Relaxed structures: Pca21 ZrO2(110) on R-3c Al2O3(01-12)

2 cells of ZrO2(110) on 3 of Al2O3(01-12), with [001] along [01-1-1]; the film is strained by +0.6% and −2.5% in the plane and +1.0% along its normal. The learned potential PET-MAD placed the film on the substrate, for up to three pairs of terminations. DFT then relaxed up to 6 Å on each side of the interface, with the rest of the substrate held and the rest of the film rigid, and the same atoms of each slab alone.

The interface (60 Al, 170 O and 40 Zr atoms), relaxed in r2SCAN+rVV10:
270
Lattice="0 5.1145 0 -14.2472 0 0 0 0 50.4" pbc="T T F"
O -11.106 1.017 7.469
O -6.357 1.017 7.469
O -1.608 1.017 7.469
O -10.264 3.575 7.471
O -5.515 3.575 7.471
O -0.766 3.575 7.471
Al -9.633 0.123 7.878
Al -4.884 0.123 7.878
Al -0.135 0.123 7.878
Al -11.737 2.68 7.878
Al -6.988 2.68 7.878
Al -2.239 2.68 7.878
O -13.317 1.597 8.384
O -8.568 1.597 8.384
O -3.819 1.597 8.384
O -12.803 4.154 8.384
O -8.053 4.154 8.384
O -3.304 4.154 8.384
Al -11.89 0.474 9.159
Al -7.141 0.474 9.159
Al -2.392 0.474 9.159
Al -14.229 3.032 9.16
Al -9.48 3.032 9.16
Al -4.731 3.032 9.16
O -11.137 2.291 9.608
O -6.388 2.291 9.608
O -1.639 2.291 9.608
O -10.233 4.849 9.609
O -5.484 4.849 9.609
O -0.735 4.849 9.609
O -12.609 0.562 10.885
O -7.86 0.562 10.885
O -3.111 0.562 10.885
O -13.511 3.118 10.885
O -8.762 3.118 10.885
O -4.013 3.118 10.885
Al -11.872 2.348 11.271
Al -7.122 2.348 11.271
Al -2.373 2.348 11.271
Al -9.499 4.905 11.272
Al -4.75 4.905 11.272
Al -0.001 4.905 11.272
O -10.418 1.233 11.979
O -5.669 1.233 11.979
O -0.92 1.233 11.979
O -10.953 3.791 11.979
O -6.203 3.791 11.979
O -1.454 3.791 11.979
Al -11.873 0.119 12.687
Al -7.124 0.119 12.687
Al -2.374 0.119 12.687
Al -9.498 2.676 12.687
Al -4.749 2.676 12.687
Al 0 2.676 12.687
O -12.6 1.909 13.042
O -7.851 1.909 13.042
O -3.102 1.909 13.042
O -13.52 4.466 13.042
O -8.771 4.466 13.042
O -4.022 4.466 13.042
O -11.145 0.206 14.387
O -6.396 0.206 14.387
O -1.647 0.206 14.387
O -10.225 2.763 14.387
O -5.476 2.763 14.387
O -0.727 2.763 14.387
Al -11.873 1.996 14.742
Al -7.124 1.996 14.742
Al -2.374 1.996 14.742
Al -9.498 4.553 14.742
Al -4.749 4.553 14.742
Al 0 4.553 14.742
O -13.327 0.881 15.45
O -8.578 0.881 15.45
O -3.829 0.881 15.45
O -12.793 3.438 15.45
O -8.044 3.438 15.45
O -3.295 3.438 15.45
Al -9.498 2.323 16.159
Al -4.749 2.323 16.159
Al 0 2.323 16.159
Al -11.873 4.881 16.159
Al -7.124 4.881 16.159
Al -2.374 4.881 16.159
O -11.145 1.556 16.514
O -6.396 1.556 16.514
O -1.647 1.556 16.514
O -10.225 4.114 16.514
O -5.476 4.114 16.514
O -0.727 4.114 16.514
O -13.52 2.411 17.859
O -8.771 2.411 17.859
O -4.022 2.411 17.859
O -12.6 4.968 17.859
O -7.851 4.968 17.859
O -3.102 4.968 17.859
Al -11.873 1.643 18.214
Al -7.124 1.643 18.214
Al -2.374 1.643 18.214
Al -9.498 4.201 18.214
Al -4.749 4.201 18.214
Al 0 4.201 18.214
O -10.42 0.53 18.921
O -5.663 0.528 18.914
O -0.921 0.527 18.921
O -10.955 3.085 18.92
O -6.2 3.082 18.917
O -1.455 3.088 18.924
Al -9.487 1.971 19.62
Al -0.02 1.97 19.631
Al -11.868 4.528 19.61
Al -7.114 4.521 19.614
Al -4.738 1.965 19.67
Al -2.39 4.531 19.652
O -12.613 1.198 19.975
O -7.856 1.202 19.977
O -3.092 1.194 20.04
O -13.504 3.772 19.983
O -8.78 3.761 19.98
O -4.023 3.757 20.044
O -5.458 1.995 21.342
O -10.256 2.065 21.313
O -0.692 2.065 21.335
O -11.144 4.643 21.326
O -6.418 4.595 21.294
O -1.646 4.59 21.328
Al -11.872 1.268 21.637
Al -7.098 1.24 21.676
Al -14.22 3.888 21.656
Al -9.524 3.887 21.662
Al -2.337 1.257 21.789
Al -4.774 3.841 21.782
O -8.607 0.183 22.372
O -12.702 2.705 22.381
O -8.082 2.683 22.365
O -13.22 0.18 22.474
O -3.277 2.679 22.543
O -3.783 0.148 22.623
Al -9.502 1.715 23.01
Al -14.15 1.759 23.133
Al -11.857 4.135 23.15
Al -7.189 4.101 23.057
Al -2.293 4.111 23.136
Al -4.847 1.702 23.27
O -6.474 0.756 23.445
O -1.416 0.77 23.437
O -5.597 3.368 23.376
O -0.553 3.466 23.384
O -10.224 3.385 23.474
O -10.89 0.752 23.639
O -8.032 4.098 24.747
O -13.435 1.506 24.838
O -12.334 4.018 24.941
O -2.29 3.907 24.963
O -4.749 1.458 25.103
Zr -0.22 4.825 25.076
Zr -10.06 4.876 25.276
Zr -6.662 0.286 25.495
O -8.665 1.332 25.502
Zr -3.356 0.191 25.86
O -5.077 4.154 25.943
O -1.537 1.087 26.001
Zr -12.436 2.397 26.403
O -11.109 0.922 26.754
O -0.014 3.835 26.842
O -10.272 3.538 26.872
O -7.152 4.011 27.203
O -6.631 1.425 27.273
Zr -8.576 2.51 27.251
Zr -5.108 2.86 27.436
O -13.779 1.442 27.549
O -3.628 1.472 27.509
Zr -1.49 2.437 27.501
O -3.13 3.946 27.618
O -8.909 0.876 28.449
O -1.64 0.811 28.741
Zr -13.97 0.027 29.035
Zr -7.016 0.084 29.008
Zr -10.704 0.05 29.138
O -12.266 3.811 29.086
Zr -3.494 0.171 29.223
O -5.275 3.931 29.204
O -8.192 3.377 29.32
O -5.24 1.359 29.436
O -0.905 3.352 29.358
O -12.223 1.209 29.514
O -10.297 3.918 30.822
O -3.174 3.918 30.822
O -7.489 0.778 30.851
O -0.365 0.778 30.851
O -10.174 1.346 30.934
O -3.051 1.346 30.934
Zr -11.97 2.631 31.056
Zr -4.846 2.631 31.056
Zr -8.524 2.642 31.187
Zr -1.401 2.642 31.187
O -13.734 3.358 31.718
O -6.61 3.358 31.718
O -12.281 0.801 32.169
O -5.157 0.801 32.169
Zr -10.366 0.087 32.699
Zr -3.243 0.087 32.699
Zr -14.046 0.074 32.832
Zr -6.922 0.074 32.832
O -11.401 3.334 33.036
O -4.277 3.334 33.036
O -8.716 3.898 32.954
O -1.592 3.898 32.954
O -8.594 1.353 33.067
O -1.47 1.353 33.067
O -10.908 0.778 34.542
O -3.784 0.778 34.542
O -13.716 3.918 34.512
O -6.592 3.918 34.512
O -13.593 1.346 34.625
O -6.469 1.346 34.625
Zr -8.265 2.631 34.747
Zr -1.141 2.631 34.747
Zr -11.943 2.642 34.878
Zr -4.819 2.642 34.878
O -10.029 3.358 35.409
O -2.906 3.358 35.409
O -8.576 0.801 35.859
O -1.452 0.801 35.859
Zr -13.785 0.087 36.389
Zr -6.661 0.087 36.389
Zr -10.341 0.074 36.522
Zr -3.217 0.074 36.522
O -12.135 3.898 36.644
O -5.011 3.898 36.644
O -7.696 3.334 36.727
O -0.573 3.334 36.727
O -12.012 1.353 36.757
O -4.889 1.353 36.757
O -7.206 0.776 38.235
O -0.082 0.776 38.235
O -10.009 3.911 38.193
O -2.886 3.911 38.193
O -9.889 1.35 38.299
O -2.766 1.35 38.299
Zr -11.696 2.62 38.398
Zr -4.573 2.62 38.398
Zr -8.199 2.62 38.541
Zr -1.075 2.62 38.541
O -13.426 3.327 39.146
O -6.302 3.327 39.146
O -12.018 0.765 39.504
O -4.894 0.765 39.504
Zr -10.087 0.093 40.047
Zr -2.963 0.093 40.047
O -8.399 3.923 40.337
O -1.275 3.923 40.337
Zr -13.7 0.074 40.377
Zr -6.576 0.074 40.377
O -11.043 3.255 40.38
O -3.919 3.255 40.38
O -8.336 1.344 40.457
O -1.212 1.344 40.457
O -10.742 0.672 41.823
O -3.619 0.672 41.823
Zr -7.922 2.692 41.947
Zr -0.798 2.692 41.947
O -13.428 1.391 42.044
O -6.304 1.391 42.044
O -13.383 3.883 41.995
O -6.259 3.883 41.995
Zr -11.518 2.474 42.094
Zr -4.394 2.474 42.094
O -9.666 2.923 42.903
O -2.542 2.923 42.903

The strained slab of Pca21 ZrO2(110) alone (80 O and 40 Zr atoms), relaxed in r2SCAN+rVV10:
120
Lattice="0 5.1145 0 -14.2472 0 0 0 0 32" pbc="T T F"
O -12.637 0.387 6.881
O -5.514 0.387 6.881
Zr -10.794 5.072 7.687
Zr -3.671 5.072 7.687
Zr -7.266 0.155 7.833
Zr -0.142 0.155 7.833
O -8.929 1.352 7.801
O -1.805 1.352 7.801
O -8.887 3.974 7.755
O -1.764 3.974 7.755
O -11.548 3.258 7.982
O -4.425 3.258 7.982
O -13.976 3.933 9.332
O -6.852 3.933 9.332
O -11.271 0.727 9.41
O -4.147 0.727 9.41
O -13.911 1.394 9.444
O -6.787 1.394 9.444
Zr -8.616 2.657 9.418
Zr -1.492 2.657 9.417
Zr -12.225 2.677 9.743
Zr -5.101 2.677 9.743
O -10.295 3.343 10.301
O -3.172 3.343 10.3
O -8.883 0.785 10.636
O -1.759 0.785 10.636
Zr -14.109 0.093 11.246
Zr -6.985 0.093 11.246
Zr -10.616 0.089 11.388
Zr -3.492 0.089 11.388
O -12.424 3.938 11.494
O -5.3 3.938 11.494
O -12.304 1.383 11.599
O -5.18 1.382 11.599
O -7.978 3.353 11.559
O -0.854 3.354 11.559
O -10.295 3.945 13.034
O -3.172 3.945 13.034
O -7.487 0.805 13.064
O -0.363 0.805 13.064
O -10.172 1.373 13.147
O -3.049 1.373 13.147
Zr -11.968 2.658 13.269
Zr -4.844 2.658 13.269
Zr -8.522 2.669 13.4
Zr -1.399 2.669 13.4
O -13.732 3.385 13.931
O -6.608 3.385 13.931
O -12.279 0.828 14.382
O -5.155 0.828 14.382
Zr -10.364 0.114 14.912
Zr -3.241 0.114 14.912
Zr -14.044 0.102 15.045
Zr -6.92 0.102 15.045
O -11.399 3.361 15.249
O -4.275 3.361 15.249
O -8.714 3.925 15.167
O -1.59 3.925 15.167
O -8.592 1.381 15.279
O -1.468 1.381 15.279
O -13.714 3.945 16.725
O -6.59 3.945 16.725
O -10.906 0.805 16.754
O -3.782 0.805 16.754
O -13.591 1.373 16.837
O -6.467 1.373 16.837
Zr -8.263 2.658 16.959
Zr -1.139 2.658 16.959
Zr -11.941 2.669 17.09
Zr -4.817 2.669 17.09
O -10.027 3.385 17.621
O -2.904 3.385 17.621
O -8.574 0.828 18.072
O -1.45 0.828 18.072
Zr -13.783 0.114 18.602
Zr -6.659 0.114 18.602
Zr -10.339 0.102 18.735
Zr -3.215 0.102 18.735
O -7.694 3.361 18.939
O -0.571 3.361 18.939
O -12.133 3.925 18.857
O -5.009 3.925 18.857
O -12.01 1.381 18.97
O -4.887 1.381 18.97
O -7.204 0.803 20.447
O -0.08 0.803 20.447
O -10.007 3.938 20.406
O -2.884 3.938 20.406
O -9.887 1.377 20.512
O -2.764 1.377 20.512
Zr -11.694 2.647 20.611
Zr -4.571 2.647 20.611
Zr -8.197 2.647 20.754
Zr -1.073 2.647 20.754
O -13.424 3.354 21.358
O -6.3 3.354 21.358
O -12.016 0.792 21.717
O -4.892 0.792 21.717
Zr -10.085 0.12 22.26
Zr -2.961 0.12 22.26
Zr -13.698 0.101 22.59
Zr -6.574 0.101 22.59
O -11.041 3.282 22.593
O -3.917 3.282 22.593
O -8.397 3.95 22.55
O -1.273 3.95 22.55
O -8.334 1.371 22.67
O -1.21 1.371 22.67
O -10.74 0.699 24.036
O -3.617 0.699 24.036
Zr -7.92 2.719 24.16
Zr -0.796 2.719 24.16
O -13.381 3.91 24.207
O -6.257 3.91 24.207
O -13.426 1.418 24.257
O -6.302 1.418 24.257
Zr -11.516 2.5 24.307
Zr -4.392 2.5 24.307
O -9.664 2.95 25.116
O -2.54 2.95 25.116

The strained slab of Pca21 ZrO2(110) alone (80 O and 40 Zr atoms), relaxed in r2SCAN+rVV10:
120
Lattice="0 5.1145 0 -14.2472 0 0 0 0 30.72" pbc="T T F"
O -10.314 1.735 6.67
O -3.941 0.892 7.136
O -6.792 3.811 7.127
O -13.722 3.851 7.087
O -13.562 1.383 7.274
O -6.761 1.359 7.272
Zr -8.533 2.598 7.421
Zr -11.892 2.602 7.482
Zr -1.052 2.625 7.534
O -10.176 4.007 7.533
Zr -5.059 2.507 7.56
O -2.989 3.416 7.615
O -1.471 0.799 8.403
Zr -13.733 0.042 8.831
Zr -6.799 0.02 8.808
Zr -3.329 0.018 8.846
O -8.709 1.149 8.795
O -11.841 1.258 9.146
O -5.112 3.845 9.19
Zr -10.235 4.992 9.239
O -5.044 1.315 9.311
O -0.707 3.365 9.315
O -8.217 3.631 9.281
O -12.155 3.787 9.266
O -0.037 0.79 10.716
O -2.981 3.78 10.717
O -7.256 0.696 10.814
O -10.167 3.742 10.842
O -2.859 1.206 10.858
O -10.009 1.221 11.017
Zr -11.832 2.465 11.039
Zr -4.638 2.525 11.007
Zr -8.322 2.458 11.104
Zr -1.248 2.506 11.147
O -6.446 3.248 11.579
O -13.57 3.274 11.658
O -12.104 0.661 12.106
O -4.981 0.661 12.106
Zr -10.19 5.061 12.636
Zr -3.066 5.061 12.636
Zr -13.869 5.049 12.769
Zr -6.745 5.049 12.769
O -8.539 3.758 12.891
O -1.416 3.758 12.891
O -8.417 1.214 13.003
O -1.294 1.214 13.003
O -11.224 3.194 12.973
O -4.101 3.194 12.973
O -13.539 3.778 14.449
O -6.416 3.778 14.449
O -10.731 0.638 14.479
O -3.607 0.638 14.479
O -13.416 1.206 14.562
O -6.293 1.206 14.562
Zr -8.088 2.491 14.684
Zr -0.965 2.491 14.684
Zr -11.766 2.502 14.815
Zr -4.643 2.502 14.815
O -9.853 3.218 15.346
O -2.729 3.218 15.346
O -8.399 0.661 15.796
O -1.276 0.661 15.796
Zr -13.608 5.061 16.326
Zr -6.485 5.061 16.326
Zr -10.164 5.049 16.459
Zr -3.04 5.049 16.459
O -11.958 3.758 16.581
O -4.835 3.758 16.581
O -11.836 1.214 16.694
O -4.712 1.214 16.694
O -7.519 3.194 16.663
O -0.396 3.194 16.663
O -9.834 3.778 18.139
O -2.711 3.778 18.139
O -14.15 0.638 18.169
O -7.026 0.638 18.169
O -9.711 1.206 18.252
O -2.588 1.206 18.252
Zr -11.507 2.491 18.374
Zr -4.384 2.491 18.374
Zr -8.061 2.502 18.505
Zr -0.938 2.502 18.505
O -13.271 3.218 19.036
O -6.148 3.218 19.036
O -11.81 0.667 19.488
O -4.687 0.667 19.488
Zr -9.881 5.034 19.957
Zr -2.757 5.034 19.957
Zr -13.605 5.072 20.104
Zr -6.482 5.072 20.104
O -8.241 3.76 20.248
O -1.117 3.76 20.248
O -10.964 3.211 20.347
O -3.84 3.211 20.347
O -8.15 1.211 20.401
O -1.026 1.211 20.401
O -10.37 0.712 21.819
O -3.247 0.712 21.819
O -13.238 3.809 21.807
O -6.114 3.809 21.807
O -13.174 1.216 21.907
O -6.05 1.216 21.907
Zr -11.512 2.513 22.24
Zr -7.793 2.53 22.21
Zr -4.388 2.513 22.24
Zr -0.67 2.53 22.21
O -9.603 3.312 22.598
O -2.479 3.312 22.598
O -8.119 0.888 23.537
O -0.995 0.888 23.537
Zr -13.289 5.004 23.554
Zr -6.165 5.004 23.554
Zr -9.981 5.079 23.602
Zr -2.858 5.079 23.602
O -11.647 3.799 23.859
O -4.523 3.799 23.859
O -11.544 1.161 24.046
O -4.42 1.161 24.046
O -7.348 3.479 23.991
O -0.225 3.479 23.991
